Relaxed surfaces of CdIn2SnBi4 (I-42m)

Miller indices refer to the conventional cell with roughly a = 6.7 Å, c = 13.3 Å. A slab's termination, or an adsorbate's site, needn't be the most stable one. Unless it was free, the lattice is the bulk crystal's, which may come from another functional.

A (110) slab (12 Bi, 3 Cd, 6 In and 3 Sn atoms), relaxed in r2SCAN+rVV10 with the first 8 atoms held:
24
Lattice="8.1928 0 0 -2.6776 7.7429 0 0 0 26.363" pbc="T T F"
Cd 0 0 11.983
Bi 2.719 0.956 11.983
Sn 2.758 3.871 11.983
Bi 5.5 4.86 11.983
Bi 6.841 0.963 14.34
In 4.096 0 14.36
In -1.339 3.871 14.36
Bi 1.405 4.835 14.38
Bi 2.862 0.764 6.946
Bi 5.729 4.789 6.946
Cd 3.275 3.503 7.797
Sn -2.351 7.51 7.838
In 3.988 0.005 9.528
In 6.814 3.972 9.528
Bi 1.417 4.827 9.586
Bi 6.737 1.037 9.686
Bi 2.717 1.14 16.667
Bi 5.326 4.802 16.667
Sn -2.651 7.724 16.729
Cd 2.467 4.078 16.995
In -0.933 3.685 18.497
In 1.728 7.421 18.497
Bi 7.006 0.846 19.24
Bi 1.486 4.777 19.607

A (110) slab (12 Bi, 3 Cd, 6 In and 3 Sn atoms), relaxed in r2SCAN+rVV10:
24
Lattice="8.1928 0 0 -2.6776 7.7429 0 0 0 28.7597" pbc="T T F"
Bi 0.926 4.62 7.546
In 0.58 7.201 8.533
Bi 6.286 4.632 9.013
Sn 3.11 4.403 9.562
Bi 2.266 1.57 10.128
Cd 5.684 7.178 10.189
In -1.091 4.01 11.797
In 3.984 0.065 12.045
Bi 6.765 1.018 11.985
Bi 1.643 4.922 12.047
Bi 2.648 1.12 14.38
Cd 3.036 4.007 14.38
Bi 5.785 4.781 14.38
Sn 5.464 7.72 14.38
In 3.984 0.065 16.715
Bi 1.643 4.922 16.713
Bi 6.765 1.018 16.775
In -1.091 4.01 16.962
Bi 2.266 1.57 18.632
Cd 5.684 7.178 18.57
Sn 3.11 4.403 19.198
Bi 6.286 4.632 19.747
In 0.58 7.201 20.227
Bi 0.926 4.62 21.214

A (101) slab (24 Bi, 6 Cd, 12 In and 6 Sn atoms), relaxed in r2SCAN+rVV10 with the first 26 atoms held:
48
Lattice="8.1928 0 0 -2.6776 12.2606 0 0 0 32.4705" pbc="T T F"
Bi 5.45 3.061 11.74
Bi 0.015 9.191 11.74
In 4.096 5.528 12.474
In -1.339 11.658 12.474
Bi 1.352 4.935 13.233
Bi 4.11 11.066 13.233
Cd 5.435 1.24 13.975
Cd 0 7.371 13.975
Bi 2.716 0.637 14.716
Bi 5.474 6.767 14.716
In 1.339 3.083 15.476
In 4.096 9.213 15.476
Bi 6.787 2.459 16.21
Bi 1.352 8.59 16.21
Sn 5.435 4.926 16.977
Sn 0 11.056 16.977
Bi 2.693 4.301 17.743
Bi 5.45 10.432 17.743
In 6.774 0.638 18.478
In 1.339 6.769 18.478
Bi 4.03 0.046 19.237
Bi 6.787 6.176 19.237
Cd 2.678 2.481 19.978
Cd 5.435 8.611 19.978
Bi -0.042 1.877 20.72
Bi 2.716 8.007 20.72
Bi -0.157 10.02 7.203
Cd 5.675 11.264 8.339
Bi -0.243 5.269 8.42
Bi 2.52 11.299 8.475
Cd 2.28 6.326 8.988
In -0.865 8.04 9.219
In 4.043 1.329 9.886
Bi 1.14 1.184 10.128
Bi 4.465 7.509 10.274
Sn -0.015 3.778 10.928
Sn 2.758 9.797 11
In 6.704 4.312 21.536
In 1.598 10.507 21.518
Bi -1.246 10.059 21.978
Bi 3.926 3.703 22.397
Sn 2.471 6.259 22.996
Sn 0.132 0.148 23.135
In 3.11 0.922 23.544
In 6.316 7.835 23.685
Bi -0.225 5.461 23.939
Bi 3.013 11.144 24.006
Bi 3.691 8.195 24.914

A (102) slab (20 Bi, 5 Cd, 10 In and 5 Sn atoms), relaxed in r2SCAN+rVV10:
40
Lattice="6.722 0 0 0 18.9436 0 0 0 23.9632" pbc="T T F"
Bi 1.85 16.61 6.842
Bi 1.644 2.368 6.885
Bi 1.905 11.633 6.974
Bi 1.714 6.926 7.111
Cd 0.602 14.131 7.629
In 0.368 18.861 7.822
In 0.331 9.388 7.912
Sn 0.273 4.595 8.005
Bi 4.926 14.192 9.312
Cd 3.025 2.258 9.447
In 3.101 16.497 9.449
Sn 3.259 11.802 9.532
In 3.242 6.96 9.629
Bi 4.813 18.894 9.607
Bi 4.879 9.375 9.775
Bi 4.838 4.531 9.892
In 6.58 14.212 11.694
Bi 1.574 11.841 11.929
Bi 1.593 2.268 11.995
Bi 1.574 6.964 12.035
Cd 0.035 9.403 11.982
Bi 1.593 16.537 11.968
Sn 6.526 18.874 11.982
In 6.58 4.593 12.269
Bi 4.838 14.275 14.071
Bi 4.879 9.43 14.188
In 3.242 11.845 14.334
Sn 3.259 7.003 14.431
Bi 4.813 18.855 14.356
In 3.101 2.308 14.514
Cd 3.025 16.547 14.516
Bi 4.926 4.613 14.651
Sn 0.273 14.21 15.958
In 0.331 9.417 16.051
In 0.368 18.888 16.141
Cd 0.602 4.674 16.334
Bi 1.714 11.879 16.852
Bi 1.905 7.172 16.989
Bi 1.85 2.196 17.121
Bi 1.644 16.437 17.078

A (211) slab (16 Bi, 4 Cd, 8 In and 4 Sn atoms), relaxed in r2SCAN+rVV10 with the first 12 atoms held:
32
Lattice="8.1928 0 0 -0.08 12.5493 0 0 0 25.8322" pbc="T T F"
Bi 6.761 10.765 10.887
In 4.016 11.649 11.27
Bi 5.397 6.281 11.641
Cd 2.678 7.166 12.004
Bi 4.083 1.784 12.391
In 1.339 2.683 12.737
Bi 2.663 9.834 13.095
Sn 8.113 10.749 13.47
Bi 1.325 5.382 13.82
In 6.774 6.266 14.203
Bi 8.154 0.898 14.574
Cd 5.435 1.783 14.936
Bi 5.025 7.127 7.19
Bi 4.345 4.225 7.768
Sn 2.892 8.695 8.36
Bi 3.214 11.559 8.413
In 1.759 4.525 9.039
Cd 0.671 12.192 9.516
Bi 0.891 7.18 9.69
In 6.262 8.14 9.665
Bi -0.001 2.477 10.098
Sn 5.431 3.636 10.485
Bi 6.493 9 15.158
In 3.739 10.046 15.808
Bi 5.517 4.456 16.05
Sn 2.885 5.654 16.377
In 2.209 1.319 16.512
In 0.078 3.777 16.592
Cd 0.465 8.637 16.856
Bi 4.517 12.492 17.067
Bi 2.963 8.157 17.923
Bi 2.229 3.588 18.428

A (103) slab (12 Bi, 3 Cd, 6 In and 3 Sn atoms), relaxed in r2SCAN+rVV10 with the first 10 atoms held:
24
Lattice="6.722 0 0 -3.361 12.0912 0 0 0 25.1404" pbc="T T F"
Bi -1.666 7.839 10.491
Sn 3.361 10.168 10.94
Bi 1.695 0.407 11.389
In 0 2.721 11.867
Bi 1.666 5.06 12.33
Cd 0 7.366 12.795
Bi 1.666 9.671 13.259
In 0 12.01 13.722
Bi 5.056 2.233 14.201
Sn 3.361 4.563 14.65
Bi 1.863 5.913 7.506
Bi 2.151 10.585 8.314
Sn 1.075 3.269 8.453
In 0.545 8.195 8.692
Cd 3.873 0.469 9.525
Bi 5.052 3.156 9.465
In 3.387 5.504 9.971
Bi -1.929 7.085 14.955
In 3.312 9.615 15.676
Cd 0.438 2.526 16.112
Bi -1.2 11.448 16.334
In 0.408 6.885 16.607
Bi 2.07 4.515 17.27
Bi 1.002 9.58 17.574

A (312) slab (24 Bi, 6 Cd, 12 In and 6 Sn atoms), relaxed in r2SCAN+rVV10 with the first 16 atoms held:
48
Lattice="8.1928 0 0 -2.8376 18.1709 0 0 0 25.108" pbc="T T F"
Bi 4.083 1.225 11.315
Bi 5.397 5.784 11.302
Bi -1.432 10.331 11.281
Bi -0.095 14.841 11.284
In 1.339 2.056 11.802
Cd 2.678 6.599 11.802
In 4.016 11.141 11.802
Sn 5.355 15.684 11.802
Bi 1.325 4.545 13.306
Bi 2.663 9.055 13.31
Bi 4.003 13.61 13.34
Bi 5.317 18.169 13.327
Cd 5.435 0.813 13.827
In 6.774 5.355 13.827
Sn -0.08 9.898 13.827
In 1.259 14.441 13.827
Bi -0.141 16.503 6.994
Bi 5.181 7.363 7.147
Bi -1.046 13.574 7.076
Bi 4.34 4.424 7.247
Sn 2.639 8.935 7.411
Cd -2.334 17.745 8.299
In 4.612 13.486 8.415
In 1.763 4.678 8.577
Bi 0.032 2.387 9.196
Bi 2.717 11.396 9.198
Bi 1.193 7.342 9.418
Bi 3.76 16.119 9.402
Cd -0.085 12.419 9.577
In 0.931 16.995 9.645
In 6.523 7.88 9.669
Sn 5.452 3.348 9.755
Bi 5.099 3.352 15.141
Bi 6.452 7.926 15.244
Bi -0.319 12.432 15.3
Bi 1.187 16.963 15.354
In -1.673 17.583 15.906
Sn 2.406 4.216 16.007
In 3.652 8.818 16.044
Cd 5.076 13.158 16.028
In 7.197 2.583 16.856
Cd 0.408 7.342 16.904
In 1.97 12.474 17.043
Sn 2.726 15.321 17.17
Bi 1.588 1.867 17.645
Bi 5.495 15.582 17.74
Bi 2.906 6.498 17.776
Bi 4.227 10.997 17.863

A (213) slab (20 Bi, 5 Cd, 10 In and 5 Sn atoms), relaxed in r2SCAN+rVV10 with the first 14 atoms held:
40
Lattice="8.1928 0 0 2.7576 14.7757 0 0 0 26.6033" pbc="T T F"
Bi 5.45 13.502 11.298
Cd 5.435 3.573 11.589
Bi 6.787 1.046 11.901
In 1.339 5.866 12.212
Bi 2.716 3.322 12.512
Sn 5.435 8.16 12.834
Bi 6.787 5.595 13.136
In 9.532 10.453 13.457
Bi 2.693 7.901 13.789
Cd 5.435 12.747 14.08
Bi 6.787 10.22 14.392
In 6.774 0.265 14.702
Bi 2.716 12.496 15.003
Sn 2.678 2.558 15.325
Sn 8.129 4.285 7.249
Bi 8.878 14.649 7.533
In 3.856 1.699 7.88
Bi 0.813 1.497 7.953
Bi 5.523 4.019 8.676
In 3.986 6.381 9.055
Bi 9.332 6.137 9.3
Cd 8.337 8.761 9.594
Bi 5.456 8.76 9.915
In 4.045 11.26 10.232
Sn 8.193 13.872 10.227
Bi 9.399 11.199 10.615
In 1.296 1.331 10.836
Bi 6.783 14.755 15.617
Bi 8.039 2.519 16.086
In 6.402 5.109 16.052
Cd 3.061 6.986 16.584
Bi 8.286 7.121 16.82
Bi 3.923 4.312 17.27
In 6.579 9.416 17.268
Sn 2.616 11.452 17.72
Cd 0.396 0.642 18.081
In 6.396 13.283 18.083
Bi 3.965 8.992 18.436
Bi 8.176 11.227 18.982
Bi 3.942 13.264 19.638

A (112) slab (12 Bi, 3 Cd, 6 In and 3 Sn atoms), relaxed in r2SCAN+rVV10 with the first 8 atoms held:
24
Lattice="8.1928 0 0 0 9.5063 0 0 0 23.1919" pbc="T T F"
Cd 2.678 0 11.101
In 6.774 2.377 11.101
Sn 2.678 4.753 11.101
In 6.774 7.13 11.101
Bi 8.151 0 12.058
Bi 4.03 2.356 12.065
Bi 8.128 4.753 12.09
Bi 4.03 7.15 12.065
Sn 5.522 0 6.444
In 1.353 2.283 7.801
Cd 5.743 4.753 7.752
In 1.353 7.223 7.801
Bi 6.705 2.139 8.149
Bi 2.838 4.753 8.12
Bi 6.705 7.367 8.149
Bi 3.077 0 8.159
Bi 5.205 4.753 14.883
Sn 7.898 0 14.957
Cd 0.031 4.753 15.039
In 3.623 2.279 15.074
In 3.623 7.227 15.074
Bi 5.201 0 16.082
Bi 0.974 2.288 16.258
Bi 0.974 7.218 16.258

A (111) slab (20 Bi, 5 Cd, 10 In and 5 Sn atoms), relaxed in r2SCAN+rVV10 with the first 16 atoms held:
40
Lattice="9.5063 0 0 -4.7532 14.1672 0 0 0 25.0917" pbc="T T F"
Cd 0 12.573 10.588
Sn 4.753 12.573 10.588
Bi -2.356 14.136 11.145
Bi 2.356 14.136 11.145
In -2.377 8.632 11.708
In 2.377 8.632 11.708
Bi 0 10.218 12.251
Bi 4.753 10.205 12.289
Cd 0 4.692 12.827
Sn 4.753 4.692 12.827
Bi 2.356 6.255 13.384
Bi 7.15 6.255 13.384
In 2.377 0.751 13.946
In 7.13 0.751 13.946
Bi 0 2.337 14.49
Bi 4.753 2.324 14.528
Sn 0 6.357 7.636
Bi 0 12.439 7.622
Bi 4.753 12.24 7.696
In -2.257 10.72 7.971
In 2.257 10.72 7.971
Cd 4.753 6.816 8.826
Bi -2.181 7.965 8.857
Bi 2.181 7.965 8.857
Bi 4.753 4.08 9.916
Bi 0 4.371 9.894
In 2.245 2.576 9.986
In 7.262 2.576 9.986
Sn 0 11.119 14.999
Cd 4.753 11.552 14.978
Bi 4.753 8.686 15.763
Bi -2.263 12.755 15.888
Bi 2.263 12.755 15.888
In -2.252 7.224 16.204
In 2.252 7.224 16.204
Sn 0 3.949 16.869
Cd 4.753 4.064 16.85
Bi 0 8.942 16.938
Bi 2.337 4.999 18.121
Bi 7.169 4.999 18.121
